Relaxed crystal structures

SmIr2Si2 (I4/mmm), relaxed in PBEsol:
{"group": "I4/mmm", "cell": {"a": 4.056, "c": 10.012}, "sites": [["Sm", "2a", 0, 0, 0], ["Ir", "4d", 0, 0.5, 0.25], ["Si", "4e", 0, 0, 0.3774]]}

SmPt2Si2 (I4/mmm), relaxed in r2SCAN:
{"group": "I4/mmm", "cell": {"a": 4.207, "c": 9.869}, "sites": [["Sm", "2a", 0, 0, 0], ["Pt", "4d", 0, 0.5, 0.25], ["Si", "4e", 0, 0, 0.3798]]}

SmCu2Si2 (I4/mmm), relaxed in PBEsol:
{"group": "I4/mmm", "cell": {"a": 3.99, "c": 9.831}, "sites": [["Sm", "2a", 0, 0, 0], ["Cu", "4d", 0, 0.5, 0.25], ["Si", "4e", 0, 0, 0.3795]]}

SmPd2Si2 (I4/mmm), relaxed in r2SCAN:
{"group": "I4/mmm", "cell": {"a": 4.185, "c": 9.919}, "sites": [["Sm", "2a", 0, 0, 0], ["Pd", "4d", 0, 0.5, 0.25], ["Si", "4e", 0, 0, 0.3813]]}
